Relaxed surfaces of GaTeHgAs (P3m1)

Miller indices refer to the conventional cell with roughly a = 4.2 Å, c = 7.2 Å. A slab's termination, or an adsorbate's site, needn't be the most stable one. Unless it was free, the lattice is the bulk crystal's, which may come from another functional.

A (11-20) slab (7 As, 7 Ga, 7 Hg and 7 Te atoms), relaxed in r2SCAN:
28
Lattice="7.3353 0 0 0 7.3294 0 0 0 26.955" pbc="T T F"
Te 2.552 5.085 6.612
As 6.736 2.355 7.242
Hg 4.298 3.068 7.4
Ga 0.339 4.494 7.861
Hg 4.002 6.079 8.919
Te 2.65 1.247 8.992
Ga 7.313 1.23 9.37
As 6.585 6.1 9.385
Hg 3.969 2.34 11.243
Te 2.623 4.885 11.214
As 6.564 2.391 11.44
Ga 7.287 4.819 11.447
Te 2.624 1.198 13.477
Ga 7.295 1.161 13.477
Hg 3.953 5.999 13.477
As 6.553 6.062 13.477
As 6.564 2.391 15.515
Ga 7.287 4.819 15.508
Hg 3.969 2.34 15.712
Te 2.623 4.885 15.741
Ga 7.313 1.23 17.585
As 6.585 6.1 17.57
Te 2.65 1.247 17.963
Hg 4.002 6.079 18.036
Ga 0.339 4.494 19.094
Hg 4.298 3.068 19.555
As 6.736 2.355 19.713
Te 2.552 5.085 20.343

A (10-10) slab (8 As, 8 Ga, 8 Hg and 8 Te atoms), relaxed in r2SCAN with the first 12 atoms held:
32
Lattice="7.3353 0 0 0 8.4633 0 0 0 28.9189" pbc="T T F"
Hg 4.073 2.116 12.016
As 6.636 2.116 12.016
Hg 4.073 6.347 12.016
As 6.636 6.347 12.016
Ga 0.003 2.116 14.459
Te 2.653 2.116 14.459
Ga 0.003 6.347 14.459
Te 2.653 6.347 14.459
Hg 4.073 0 15.681
As 6.636 0 15.681
Hg 4.073 4.232 15.681
As 6.636 4.232 15.681
Te 2.619 6.347 6.762
Ga 0.315 6.347 8.079
Hg 4.34 4.736 8.32
Hg 4.34 7.959 8.32
As 6.812 0.138 8.417
As 6.812 4.094 8.417
Te 2.692 0.024 10.67
Te 2.692 4.208 10.67
Ga 0 4.244 10.82
Ga 0 8.451 10.82
Ga 7.315 4.433 18.037
Ga 7.315 8.262 18.037
Te 2.667 0.057 18.327
Te 2.667 4.175 18.327
As 7.026 2.116 19.117
Hg 4.314 6.347 19.091
As 6.796 6.347 19.498
Ga 2.011 2.116 19.938
Hg 5.219 2.116 20.834
Te 3.007 2.116 22.288
